Relaxed structures from a DFT study of an adlayer of atomic Cl on Al/Ni-terminated NiAl(110)

They can include metastable forms and reference structures, such as a clean host or a free molecule. Learned potentials proposed many of the starting structures, and made any amorphous part.

A slab (Al32Cl6Ni32), relaxed in rev-vdW-DF2 with the first 32 atoms held:
70
Lattice="9.9787 0 0 -3.3262 9.408 0 0 0 22.5" pbc="T T F"
Ni 0 0 6
Al 2.495 0 6
Ni 4.989 0 6
Al 7.484 0 6
Al -0.832 2.352 6
Ni 1.663 2.352 6
Al 4.158 2.352 6
Ni 6.652 2.352 6
Ni -1.663 4.704 6
Al 0.832 4.704 6
Ni 3.326 4.704 6
Al 5.821 4.704 6
Al -2.495 7.056 6
Ni 0 7.056 6
Al 2.495 7.056 6
Ni 4.989 7.056 6
Al 0.832 1.176 8.037
Ni 3.326 1.176 8.037
Al 5.821 1.176 8.037
Ni 8.316 1.176 8.037
Ni 0 3.528 8.037
Al 2.495 3.528 8.037
Ni 4.989 3.528 8.037
Al 7.484 3.528 8.037
Al -0.832 5.88 8.037
Ni 1.663 5.88 8.037
Al 4.158 5.88 8.037
Ni 6.653 5.88 8.037
Ni -1.663 8.232 8.037
Al 0.832 8.232 8.037
Ni 3.326 8.232 8.037
Al 5.821 8.232 8.037
Al 2.483 0.008 10.015
Al 4.144 2.368 10.033
Al 9.12 2.366 10.026
Al 0.818 4.707 9.972
Al 2.49 7.079 10.012
Al 7.454 7.056 10.024
Ni 4.968 0.019 10.114
Al 7.457 0.038 10.078
Ni 9.957 0.008 10.105
Ni 1.64 2.348 10.085
Ni 3.329 4.697 10.061
Al 5.794 4.736 10.052
Ni 8.276 4.712 10.087
Ni -0.033 7.051 10.061
Ni 4.979 7.104 10.137
Ni 6.643 2.395 10.158
Ni 1.628 5.858 11.848
Ni 3.329 1.175 11.921
Ni 0.043 3.598 11.887
Ni -1.701 8.243 11.884
Ni 8.395 1.227 12.003
Ni 5.005 3.507 11.976
Ni 6.673 5.882 11.986
Ni 3.294 8.182 11.98
Al 0.829 1.178 12.146
Al 2.454 3.566 12.148
Al 4.091 5.894 12.133
Al 0.823 8.198 12.125
Al 5.78 1.186 12.165
Al 7.458 3.595 12.208
Al -0.806 5.861 12.156
Al 5.785 8.288 12.195
Cl 2.153 1.478 14.018
Cl 8.205 2.425 14.045
Cl 4 4.28 13.971
Cl 6.059 6.937 14.049
Cl -0.598 7.501 13.968
Cl 2.589 9.192 14.038

A slab (Al32Cl6Ni32), relaxed in rev-vdW-DF2 with the first 32 atoms held:
70
Lattice="9.9787 0 0 -3.3262 9.408 0 0 0 22.5" pbc="T T F"
Ni 0 0 6
Al 2.495 0 6
Ni 4.989 0 6
Al 7.484 0 6
Al -0.832 2.352 6
Ni 1.663 2.352 6
Al 4.158 2.352 6
Ni 6.652 2.352 6
Ni -1.663 4.704 6
Al 0.832 4.704 6
Ni 3.326 4.704 6
Al 5.821 4.704 6
Al -2.495 7.056 6
Ni 0 7.056 6
Al 2.495 7.056 6
Ni 4.989 7.056 6
Al 0.832 1.176 8.037
Ni 3.326 1.176 8.037
Al 5.821 1.176 8.037
Ni 8.316 1.176 8.037
Ni 0 3.528 8.037
Al 2.495 3.528 8.037
Ni 4.989 3.528 8.037
Al 7.484 3.528 8.037
Al -0.832 5.88 8.037
Ni 1.663 5.88 8.037
Al 4.158 5.88 8.037
Ni 6.653 5.88 8.037
Ni -1.663 8.232 8.037
Al 0.832 8.232 8.037
Ni 3.326 8.232 8.037
Al 5.821 8.232 8.037
Al 2.494 0.02 10.037
Al 4.16 2.341 10.005
Al 5.806 4.682 10.033
Al 2.479 7.048 10.001
Al -2.494 7.062 10.038
Al 4.187 9.391 10.012
Ni 0.028 0.013 10.126
Ni 5 0.013 10.075
Ni 6.674 2.348 10.091
Al -0.814 2.368 10.06
Ni 1.671 2.377 10.07
Al 0.819 4.706 10.062
Ni 3.32 4.688 10.064
Ni 8.302 4.71 10.139
Ni 0.003 7.049 10.102
Ni 4.965 7.029 10.109
Ni 8.297 1.15 11.932
Ni 4.921 3.466 11.949
Ni 6.641 5.84 11.912
Ni 3.339 8.2 11.9
Ni 3.314 1.226 11.983
Ni 0.026 3.542 12.044
Ni 1.691 5.901 11.982
Ni -1.652 8.27 11.956
Al 5.911 1.127 12.082
Al 2.428 3.581 12.13
Al 4.162 5.81 12.136
Al 5.814 8.219 12.145
Al 0.784 8.304 12.06
Al 0.876 1.187 12.185
Al 7.449 3.527 12.154
Al -0.816 5.879 12.168
Cl 2.066 7.521 13.842
Cl 4.724 1.96 13.901
Cl 9.374 0.392 14.006
Cl 5.455 6.265 14.026
Cl -1.252 7.178 14.029
Cl -1.294 3.659 14.085

A slab (Al32Cl6Ni32), relaxed in rev-vdW-DF2 with the first 32 atoms held:
70
Lattice="9.9787 0 0 -3.3262 9.408 0 0 0 22.5" pbc="T T F"
Ni 0 0 6
Al 2.495 0 6
Ni 4.989 0 6
Al 7.484 0 6
Al -0.832 2.352 6
Ni 1.663 2.352 6
Al 4.158 2.352 6
Ni 6.652 2.352 6
Ni -1.663 4.704 6
Al 0.832 4.704 6
Ni 3.326 4.704 6
Al 5.821 4.704 6
Al -2.495 7.056 6
Ni 0 7.056 6
Al 2.495 7.056 6
Ni 4.989 7.056 6
Al 0.832 1.176 8.037
Ni 3.326 1.176 8.037
Al 5.821 1.176 8.037
Ni 8.316 1.176 8.037
Ni 0 3.528 8.037
Al 2.495 3.528 8.037
Ni 4.989 3.528 8.037
Al 7.484 3.528 8.037
Al -0.832 5.88 8.037
Ni 1.663 5.88 8.037
Al 4.158 5.88 8.037
Ni 6.653 5.88 8.037
Ni -1.663 8.232 8.037
Al 0.832 8.232 8.037
Ni 3.326 8.232 8.037
Al 5.821 8.232 8.037
Al 0.841 4.687 9.989
Al 5.83 4.687 9.989
Al -2.495 7.064 10.008
Al 2.495 7.064 10.008
Ni 0.005 0.019 10.109
Al 2.494 0.008 10.065
Ni 4.994 0.019 10.109
Al 7.483 0.008 10.065
Al -0.827 2.339 10.064
Al 4.162 2.339 10.064
Ni -1.659 4.692 10.056
Ni 3.33 4.692 10.056
Ni 0.004 7.06 10.077
Ni 4.993 7.06 10.077
Ni 1.661 2.346 10.155
Ni 6.65 2.346 10.155
Ni 1.64 5.88 11.873
Ni 6.629 5.88 11.873
Ni -1.755 8.216 11.949
Ni 3.235 8.216 11.949
Ni 3.348 1.16 12.047
Ni 8.337 1.161 12.047
Ni 0.022 3.577 11.967
Ni 5.011 3.577 11.967
Al 2.605 3.514 12.119
Al 7.594 3.514 12.119
Al -0.861 5.897 12.053
Al 4.128 5.897 12.053
Al 0.815 8.214 12.133
Al 5.804 8.214 12.133
Al 0.774 1.184 12.224
Al 5.763 1.184 12.224
Cl 1.392 4.486 13.848
Cl 6.381 4.486 13.848
Cl -0.704 7.311 13.979
Cl 4.285 7.31 13.979
Cl 2.124 1.226 14.097
Cl 7.114 1.226 14.098

A slab (Al32Cl7Ni32), relaxed in rev-vdW-DF2 with the first 32 atoms held:
71
Lattice="9.9787 0 0 -3.3262 9.408 0 0 0 22.5" pbc="T T F"
Ni 0 0 6
Al 2.495 0 6
Ni 4.989 0 6
Al 7.484 0 6
Al -0.832 2.352 6
Ni 1.663 2.352 6
Al 4.158 2.352 6
Ni 6.652 2.352 6
Ni -1.663 4.704 6
Al 0.832 4.704 6
Ni 3.326 4.704 6
Al 5.821 4.704 6
Al -2.495 7.056 6
Ni 0 7.056 6
Al 2.495 7.056 6
Ni 4.989 7.056 6
Al 0.832 1.176 8.037
Ni 3.326 1.176 8.037
Al 5.821 1.176 8.037
Ni 8.316 1.176 8.037
Ni 0 3.528 8.037
Al 2.495 3.528 8.037
Ni 4.989 3.528 8.037
Al 7.484 3.528 8.037
Al -0.832 5.88 8.037
Ni 1.663 5.88 8.037
Al 4.158 5.88 8.037
Ni 6.653 5.88 8.037
Ni -1.663 8.232 8.037
Al 0.832 8.232 8.037
Ni 3.326 8.232 8.037
Al 5.821 8.232 8.037
Al 7.486 0.004 10.019
Al -0.821 2.345 10.009
Al 4.173 2.362 10.024
Al 0.845 4.701 10.011
Al 5.829 4.699 9.999
Al -2.484 7.055 9.999
Al 2.495 7.057 10.02
Ni 4.963 7.076 10.041
Al -0.833 9.392 10.027
Ni 1.667 2.35 10.125
Ni 6.675 2.339 10.138
Ni -1.663 4.705 10.104
Ni 3.357 4.711 10.133
Ni 0.024 7.042 10.139
Ni 6.659 9.381 10.13
Ni 4.978 0.01 10.154
Ni 3.38 1.143 11.896
Ni 8.299 1.206 11.905
Ni 0.049 3.496 11.902
Ni 5.005 3.602 11.922
Ni 1.638 5.894 11.909
Ni 6.667 5.878 11.89
Ni -1.719 8.194 11.927
Ni 3.403 8.185 11.919
Al 0.842 1.158 12.179
Al 5.832 1.183 12.229
Al 2.516 3.532 12.177
Al 7.493 3.54 12.197
Al -0.836 5.872 12.192
Al 4.217 5.894 12.197
Al 0.837 8.225 12.231
Al 5.834 8.18 12.188
Cl 9.189 0.449 13.994
Cl 2.456 1.845 13.974
Cl 5.847 2.86 14.027
Cl -0.874 4.186 13.999
Cl 2.665 5.368 14
Cl -0.7 7.716 14.034
Cl 2.523 8.847 13.988

A slab (Al32Cl7Ni32), relaxed in rev-vdW-DF2 with the first 32 atoms held:
71
Lattice="9.9787 0 0 -3.3262 9.408 0 0 0 22.5" pbc="T T F"
Ni 0 0 6
Al 2.495 0 6
Ni 4.989 0 6
Al 7.484 0 6
Al -0.832 2.352 6
Ni 1.663 2.352 6
Al 4.158 2.352 6
Ni 6.652 2.352 6
Ni -1.663 4.704 6
Al 0.832 4.704 6
Ni 3.326 4.704 6
Al 5.821 4.704 6
Al -2.495 7.056 6
Ni 0 7.056 6
Al 2.495 7.056 6
Ni 4.989 7.056 6
Al 0.832 1.176 8.037
Ni 3.326 1.176 8.037
Al 5.821 1.176 8.037
Ni 8.316 1.176 8.037
Ni 0 3.528 8.037
Al 2.495 3.528 8.037
Ni 4.989 3.528 8.037
Al 7.484 3.528 8.037
Al -0.832 5.88 8.037
Ni 1.663 5.88 8.037
Al 4.158 5.88 8.037
Ni 6.653 5.88 8.037
Ni -1.663 8.232 8.037
Al 0.832 8.232 8.037
Ni 3.326 8.232 8.037
Al 5.821 8.232 8.037
Al 2.507 0.01 10.041
Al -0.808 2.337 10.013
Al 4.175 2.36 10.04
Al 0.836 4.695 10.02
Al 5.829 4.688 9.998
Al 2.483 7.048 10.013
Al 7.475 7.049 10.008
Al 4.161 9.405 10.014
Ni 9.974 0.002 10.12
Ni 1.694 2.353 10.145
Ni 6.654 2.357 10.128
Ni -1.647 4.686 10.081
Ni 3.326 4.711 10.079
Ni 4.987 7.029 10.111
Ni -0.007 7.072 10.125
Ni 1.683 9.403 10.137
Ni 8.361 1.145 11.919
Ni -0.025 3.522 11.935
Ni 1.686 5.833 11.927
Ni 6.636 5.868 11.904
Ni -1.658 8.168 11.904
Ni 3.285 8.236 11.897
Ni 3.35 1.231 11.956
Ni 5.006 3.564 11.976
Al 7.565 3.501 12.116
Al -0.844 5.874 12.131
Al 4.115 5.875 12.131
Al 0.849 1.164 12.187
Al 5.831 1.183 12.2
Al 2.548 3.526 12.192
Al 0.829 8.227 12.205
Al 5.819 8.202 12.161
Cl 6.335 4.486 13.864
Cl 3.992 0.305 14.041
Cl 7.329 1.341 14.021
Cl 1.054 2.935 14.01
Cl 0.574 6.269 13.998
Cl 4.128 7.32 13.995
Cl -2.647 8.84 13.986

A slab (Al32Cl7Ni32), relaxed in rev-vdW-DF2 with the first 32 atoms held:
71
Lattice="9.9787 0 0 -3.3262 9.408 0 0 0 22.5" pbc="T T F"
Ni 0 0 6
Al 2.495 0 6
Ni 4.989 0 6
Al 7.484 0 6
Al -0.832 2.352 6
Ni 1.663 2.352 6
Al 4.158 2.352 6
Ni 6.652 2.352 6
Ni -1.663 4.704 6
Al 0.832 4.704 6
Ni 3.326 4.704 6
Al 5.821 4.704 6
Al -2.495 7.056 6
Ni 0 7.056 6
Al 2.495 7.056 6
Ni 4.989 7.056 6
Al 0.832 1.176 8.037
Ni 3.326 1.176 8.037
Al 5.821 1.176 8.037
Ni 8.316 1.176 8.037
Ni 0 3.528 8.037
Al 2.495 3.528 8.037
Ni 4.989 3.528 8.037
Al 7.484 3.528 8.037
Al -0.832 5.88 8.037
Ni 1.663 5.88 8.037
Al 4.158 5.88 8.037
Ni 6.653 5.88 8.037
Ni -1.663 8.232 8.037
Al 0.832 8.232 8.037
Ni 3.326 8.232 8.037
Al 5.821 8.232 8.037
Al 4.154 2.353 10.011
Al 9.145 2.353 9.981
Al 0.846 4.715 10.024
Al 5.831 4.716 10.008
Al 7.481 7.059 10.039
Al -0.848 9.401 10.01
Al 4.139 9.4 10.026
Ni 1.65 2.351 10.101
Ni 6.657 2.355 10.094
Ni -1.655 4.717 10.112
Ni 3.343 4.713 10.133
Ni -0.002 7.063 10.106
Al 2.493 7.059 10.067
Ni 4.987 7.057 10.104
Ni 1.637 9.401 10.133
Ni 6.641 9.404 10.12
Ni 3.337 1.138 11.889
Ni 8.301 1.188 11.886
Ni 0 3.528 11.885
Ni 4.968 3.572 11.886
Ni 1.608 5.863 11.99
Ni 6.598 5.896 11.95
Ni -1.622 8.224 11.955
Ni 3.369 8.257 11.995
Al 0.84 1.169 12.149
Al 7.463 3.547 12.125
Al 5.824 1.175 12.156
Al 2.484 3.535 12.165
Al -0.8 5.874 12.169
Al 4.17 5.895 12.192
Al 0.807 8.224 12.201
Al 5.777 8.245 12.179
Cl -0.792 2.324 13.81
Cl 2.541 1.95 13.956
Cl 5.794 2.744 13.951
Cl 2.804 5.412 14.049
Cl 7.753 5.412 13.987
Cl -2.765 8.657 14
Cl 2.165 8.68 14.06

A slab (Al32Cl7Ni32), relaxed in rev-vdW-DF2 with the first 32 atoms held:
71
Lattice="9.9787 0 0 -3.3262 9.408 0 0 0 22.5" pbc="T T F"
Ni 0 0 6
Al 2.495 0 6
Ni 4.989 0 6
Al 7.484 0 6
Al -0.832 2.352 6
Ni 1.663 2.352 6
Al 4.158 2.352 6
Ni 6.652 2.352 6
Ni -1.663 4.704 6
Al 0.832 4.704 6
Ni 3.326 4.704 6
Al 5.821 4.704 6
Al -2.495 7.056 6
Ni 0 7.056 6
Al 2.495 7.056 6
Ni 4.989 7.056 6
Al 0.832 1.176 8.037
Ni 3.326 1.176 8.037
Al 5.821 1.176 8.037
Ni 8.316 1.176 8.037
Ni 0 3.528 8.037
Al 2.495 3.528 8.037
Ni 4.989 3.528 8.037
Al 7.484 3.528 8.037
Al -0.832 5.88 8.037
Ni 1.663 5.88 8.037
Al 4.158 5.88 8.037
Ni 6.653 5.88 8.037
Ni -1.663 8.232 8.037
Al 0.832 8.232 8.037
Ni 3.326 8.232 8.037
Al 5.821 8.232 8.037
Al 7.487 0.014 10.013
Al 4.152 2.34 10.041
Al -0.823 2.353 10.021
Al 0.853 4.689 10.013
Al 5.824 4.715 10.008
Al -2.479 7.055 9.999
Al 2.498 7.056 10.015
Al -0.833 9.392 10.041
Ni 9.971 0 10.081
Ni 1.671 2.325 10.143
Ni 6.635 2.354 10.125
Ni -1.642 4.697 10.081
Ni 3.322 4.71 10.118
Ni -0.005 7.053 10.128
Ni 5.012 7.069 10.112
Ni 1.674 9.393 10.135
Ni 8.365 1.173 11.927
Ni 5.049 3.548 11.905
Ni -0.004 3.558 11.935
Ni 1.705 5.852 11.921
Ni 6.654 5.902 11.905
Ni 3.309 8.273 11.898
Ni 3.283 1.141 11.956
Ni -1.695 8.21 11.976
Al 7.483 3.544 12.131
Al -0.782 5.815 12.118
Al 5.809 8.275 12.133
Al 0.85 1.132 12.193
Al 5.822 1.183 12.205
Al 2.511 3.519 12.186
Al 4.181 5.894 12.159
Al 0.828 8.225 12.195
Cl -2.115 6.655 13.864
Cl 4.37 0.864 14.045
Cl 7.595 2.084 14.001
Cl 0.916 2.736 14.011
Cl 4.085 4.266 13.989
Cl 1.189 6.779 14.021
Cl 4.458 7.801 13.999

A slab (Al32Cl8Ni32), relaxed in rev-vdW-DF2 with the first 32 atoms held:
72
Lattice="9.9787 0 0 -3.3262 9.408 0 0 0 22.5" pbc="T T F"
Ni 0 0 6
Al 2.495 0 6
Ni 4.989 0 6
Al 7.484 0 6
Al -0.832 2.352 6
Ni 1.663 2.352 6
Al 4.158 2.352 6
Ni 6.652 2.352 6
Ni -1.663 4.704 6
Al 0.832 4.704 6
Ni 3.326 4.704 6
Al 5.821 4.704 6
Al -2.495 7.056 6
Ni 0 7.056 6
Al 2.495 7.056 6
Ni 4.989 7.056 6
Al 0.832 1.176 8.037
Ni 3.326 1.176 8.037
Al 5.821 1.176 8.037
Ni 8.316 1.176 8.037
Ni 0 3.528 8.037
Al 2.495 3.528 8.037
Ni 4.989 3.528 8.037
Al 7.484 3.528 8.037
Al -0.832 5.88 8.037
Ni 1.663 5.88 8.037
Al 4.158 5.88 8.037
Ni 6.653 5.88 8.037
Ni -1.663 8.232 8.037
Al 0.832 8.232 8.037
Ni 3.326 8.232 8.037
Al 5.821 8.232 8.037
Al 2.495 0.002 10.006
Al 7.484 0.002 10.006
Al -0.831 2.353 10.006
Al 4.158 2.354 10.006
Al 0.831 4.706 10.007
Al 5.821 4.706 10.006
Al -2.495 7.058 10.006
Al 2.495 7.058 10.006
Ni 4.979 0.009 10.136
Ni 6.663 2.346 10.136
Ni 1.652 2.361 10.136
Ni 3.336 4.698 10.136
Ni 8.305 4.713 10.136
Ni 0.01 7.05 10.136
Ni 4.979 7.065 10.136
Ni -3.316 9.402 10.136
Ni 3.37 1.147 11.898
Ni 8.272 1.209 11.898
Ni 0.044 3.499 11.898
Ni 4.946 3.562 11.898
Ni 1.619 5.914 11.898
Ni 6.696 5.852 11.898
Ni 3.37 8.204 11.898
Ni -1.707 8.266 11.898
Al 0.832 1.178 12.209
Al 5.821 1.179 12.209
Al 2.495 3.531 12.209
Al 7.485 3.53 12.209
Al -0.832 5.882 12.209
Al 4.158 5.883 12.209
Al 0.832 8.234 12.209
Al 5.821 8.235 12.209
Cl 9.181 0.583 13.997
Cl 2.474 1.797 13.997
Cl 5.855 2.934 13.997
Cl -0.852 4.149 13.997
Cl 2.529 5.287 13.997
Cl 5.801 6.501 13.997
Cl -0.797 7.639 13.997
Cl 2.474 8.853 13.997

A slab (Al32Cl8Ni32), relaxed in rev-vdW-DF2 with the first 32 atoms held:
72
Lattice="9.9787 0 0 -3.3262 9.408 0 0 0 22.5" pbc="T T F"
Ni 0 0 6
Al 2.495 0 6
Ni 4.989 0 6
Al 7.484 0 6
Al -0.832 2.352 6
Ni 1.663 2.352 6
Al 4.158 2.352 6
Ni 6.652 2.352 6
Ni -1.663 4.704 6
Al 0.832 4.704 6
Ni 3.326 4.704 6
Al 5.821 4.704 6
Al -2.495 7.056 6
Ni 0 7.056 6
Al 2.495 7.056 6
Ni 4.989 7.056 6
Al 0.832 1.176 8.037
Ni 3.326 1.176 8.037
Al 5.821 1.176 8.037
Ni 8.316 1.176 8.037
Ni 0 3.528 8.037
Al 2.495 3.528 8.037
Ni 4.989 3.528 8.037
Al 7.484 3.528 8.037
Al -0.832 5.88 8.037
Ni 1.663 5.88 8.037
Al 4.158 5.88 8.037
Ni 6.653 5.88 8.037
Ni -1.663 8.232 8.037
Al 0.832 8.232 8.037
Ni 3.326 8.232 8.037
Al 5.821 8.232 8.037
Al 2.5 0.006 10.005
Al 4.169 2.341 10.019
Al 9.148 2.342 9.971
Al 0.843 4.71 10.017
Al 5.819 4.697 9.998
Al -2.478 7.054 10.007
Al 4.155 9.393 10.02
Ni 0.014 0.016 10.122
Ni 6.648 2.345 10.102
Ni -1.649 4.695 10.09
Ni 3.318 4.67 10.143
Al 2.518 7.045 10.057
Ni 5.014 7.055 10.118
Ni 1.664 2.364 10.156
Ni 0.038 7.089 10.151
Ni 1.65 9.37 10.16
Ni 3.386 1.127 11.896
Ni 8.318 1.175 11.878
Ni -0.028 3.496 11.861
Ni 4.952 3.582 11.928
Ni 6.626 5.875 11.88
Ni -1.602 8.208 11.888
Ni 1.589 5.905 11.954
Ni 3.314 8.287 11.974
Al 7.455 3.542 12.114
Al -0.828 5.873 12.128
Al 0.864 1.153 12.208
Al 5.847 1.162 12.164
Al 4.171 5.884 12.15
Al 5.811 8.236 12.174
Al 2.491 3.545 12.27
Al 0.841 8.233 12.438
Cl -0.743 2.299 13.807
Cl 2.573 1.818 13.939
Cl -2.661 8.677 13.93
Cl 5.807 2.678 13.973
Cl 2.02 5.013 14.029
Cl 7.772 5.399 13.96
Cl 4.226 7.413 13.977
Cl 0.816 8.239 14.619

A slab (Al32Cl8Ni32), relaxed in rev-vdW-DF2 with the first 32 atoms held:
72
Lattice="9.9787 0 0 -3.3262 9.408 0 0 0 22.5" pbc="T T F"
Ni 0 0 6
Al 2.495 0 6
Ni 4.989 0 6
Al 7.484 0 6
Al -0.832 2.352 6
Ni 1.663 2.352 6
Al 4.158 2.352 6
Ni 6.652 2.352 6
Ni -1.663 4.704 6
Al 0.832 4.704 6
Ni 3.326 4.704 6
Al 5.821 4.704 6
Al -2.495 7.056 6
Ni 0 7.056 6
Al 2.495 7.056 6
Ni 4.989 7.056 6
Al 0.832 1.176 8.037
Ni 3.326 1.176 8.037
Al 5.821 1.176 8.037
Ni 8.316 1.176 8.037
Ni 0 3.528 8.037
Al 2.495 3.528 8.037
Ni 4.989 3.528 8.037
Al 7.484 3.528 8.037
Al -0.832 5.88 8.037
Ni 1.663 5.88 8.037
Al 4.158 5.88 8.037
Ni 6.653 5.88 8.037
Ni -1.663 8.232 8.037
Al 0.832 8.232 8.037
Ni 3.326 8.232 8.037
Al 5.821 8.232 8.037
Al 7.502 0.011 10.002
Al -0.817 2.338 10.032
Al 4.169 2.353 9.977
Al 0.82 4.692 10.003
Al 5.819 4.702 10.021
Al -2.48 7.043 10.041
Al 2.491 7.052 9.997
Al -0.828 9.398 10.014
Ni 5.007 0.023 10.102
Ni 1.673 2.349 10.091
Ni 3.338 4.714 10.107
Ni 0.007 7.043 10.12
Ni 4.986 7.073 10.143
Ni 6.651 9.371 10.141
Ni 6.675 2.364 10.173
Ni 8.292 4.666 10.167
Ni 3.332 1.181 11.876
Ni 8.262 1.208 11.93
Ni 4.933 3.536 11.893
Ni -0.041 3.569 11.929
Ni 6.688 5.81 11.924
Ni 1.609 5.898 11.884
Ni 3.374 8.194 11.854
Ni -1.662 8.29 11.953
Al 0.85 1.162 12.149
Al 2.458 3.553 12.108
Al 5.831 1.152 12.179
Al -0.829 5.877 12.185
Al 4.17 5.876 12.219
Al 0.824 8.25 12.15
Al 5.836 8.205 12.255
Al 7.483 3.526 12.402
Cl 4.37 2.272 13.807
Cl 0.998 2.787 13.908
Cl 2.385 8.761 13.929
Cl 8.945 0.331 13.987
Cl 2.63 5.497 13.959
Cl 5.825 6.434 13.983
Cl -0.878 7.342 14.027
Cl 7.528 3.497 14.585

A slab (Al32Cl9Ni32), relaxed in rev-vdW-DF2 with the first 32 atoms held:
73
Lattice="9.9787 0 0 -3.3262 9.408 0 0 0 22.5" pbc="T T F"
Ni 0 0 6
Al 2.495 0 6
Ni 4.989 0 6
Al 7.484 0 6
Al -0.832 2.352 6
Ni 1.663 2.352 6
Al 4.158 2.352 6
Ni 6.652 2.352 6
Ni -1.663 4.704 6
Al 0.832 4.704 6
Ni 3.326 4.704 6
Al 5.821 4.704 6
Al -2.495 7.056 6
Ni 0 7.056 6
Al 2.495 7.056 6
Ni 4.989 7.056 6
Al 0.832 1.176 8.037
Ni 3.326 1.176 8.037
Al 5.821 1.176 8.037
Ni 8.316 1.176 8.037
Ni 0 3.528 8.037
Al 2.495 3.528 8.037
Ni 4.989 3.528 8.037
Al 7.484 3.528 8.037
Al -0.832 5.88 8.037
Ni 1.663 5.88 8.037
Al 4.158 5.88 8.037
Ni 6.653 5.88 8.037
Ni -1.663 8.232 8.037
Al 0.832 8.232 8.037
Ni 3.326 8.232 8.037
Al 5.821 8.232 8.037
Al 2.497 0.005 10.014
Al -0.828 2.345 9.995
Al 4.157 2.339 10.015
Al 0.842 4.711 9.975
Al 5.814 4.688 9.983
Al -2.489 7.067 9.988
Al 2.501 7.062 10.027
Al 4.158 9.401 10.033
Ni 6.63 2.312 10.148
Ni -1.652 4.697 10.087
Ni 3.317 4.694 10.143
Ni 0.02 7.092 10.142
Ni 5.002 7.051 10.137
Ni 0.001 0.007 10.16
Ni 1.663 2.351 10.169
Ni 1.666 9.405 10.207
Ni 0.027 3.551 11.842
Ni 6.601 5.895 11.826
Ni 3.398 1.111 11.913
Ni 8.314 1.206 11.908
Ni 5.037 3.51 11.888
Ni 1.641 5.875 11.888
Ni -1.64 8.203 11.896
Ni 3.252 8.28 11.941
Al 7.492 3.532 12.107
Al -0.863 5.885 12.097
Al 2.556 3.483 12.234
Al 4.139 5.923 12.21
Al 5.781 8.216 12.239
Al 0.857 1.163 12.264
Al 5.836 1.193 12.406
Al 0.818 8.201 12.4
Cl 1.153 4.613 13.8
Cl 2.554 1.672 13.948
Cl 9.248 1.749 13.926
Cl 4.408 4.396 13.943
Cl 7.732 5.043 13.923
Cl 4.11 7.7 13.982
Cl -2.634 8.31 13.961
Cl 0.659 7.882 14.548
Cl 5.978 1.464 14.56

A slab (Al32Cl9Ni32), relaxed in rev-vdW-DF2 with the first 32 atoms held:
73
Lattice="9.9787 0 0 -3.3262 9.408 0 0 0 22.5" pbc="T T F"
Ni 0 0 6
Al 2.495 0 6
Ni 4.989 0 6
Al 7.484 0 6
Al -0.832 2.352 6
Ni 1.663 2.352 6
Al 4.158 2.352 6
Ni 6.652 2.352 6
Ni -1.663 4.704 6
Al 0.832 4.704 6
Ni 3.326 4.704 6
Al 5.821 4.704 6
Al -2.495 7.056 6
Ni 0 7.056 6
Al 2.495 7.056 6
Ni 4.989 7.056 6
Al 0.832 1.176 8.037
Ni 3.326 1.176 8.037
Al 5.821 1.176 8.037
Ni 8.316 1.176 8.037
Ni 0 3.528 8.037
Al 2.495 3.528 8.037
Ni 4.989 3.528 8.037
Al 7.484 3.528 8.037
Al -0.832 5.88 8.037
Ni 1.663 5.88 8.037
Al 4.158 5.88 8.037
Ni 6.653 5.88 8.037
Ni -1.663 8.232 8.037
Al 0.832 8.232 8.037
Ni 3.326 8.232 8.037
Al 5.821 8.232 8.037
Al 2.503 0.008 9.974
Al -0.828 2.363 9.987
Al 4.163 2.361 10.027
Al 0.833 4.71 10.014
Al 5.819 4.699 10.032
Al -2.493 7.049 9.994
Al 2.491 7.046 10.015
Al 4.148 9.395 9.983
Ni 1.681 2.389 10.14
Ni 6.664 2.35 10.137
Ni 4.964 7.02 10.148
Ni -3.317 9.402 10.087
Ni 1.651 9.401 10.141
Ni -1.665 4.712 10.159
Ni 3.327 4.705 10.204
Ni -0.004 7.056 10.167
Ni 8.261 1.195 11.826
Ni -1.64 8.255 11.841
Ni 3.302 1.173 11.886
Ni 0.02 3.501 11.894
Ni 4.913 3.581 11.939
Ni 1.731 5.821 11.911
Ni 6.649 5.91 11.908
Ni 3.37 8.218 11.888
Al 0.798 1.183 12.097
Al 5.826 8.238 12.106
Al 5.798 1.224 12.207
Al 7.442 3.515 12.241
Al 0.886 8.193 12.233
Al -0.808 5.872 12.264
Al 2.479 3.502 12.393
Al 4.169 5.901 12.403
Cl -0.512 9.329 13.798
Cl 9.388 0.351 13.919
Cl 0.885 6.385 13.948
Cl 7.58 6.476 13.922
Cl 2.741 9.108 13.944
Cl 5.777 3.006 13.981
Cl -0.97 3.622 13.959
Cl 2.324 3.186 14.542
Cl 4.309 6.174 14.556
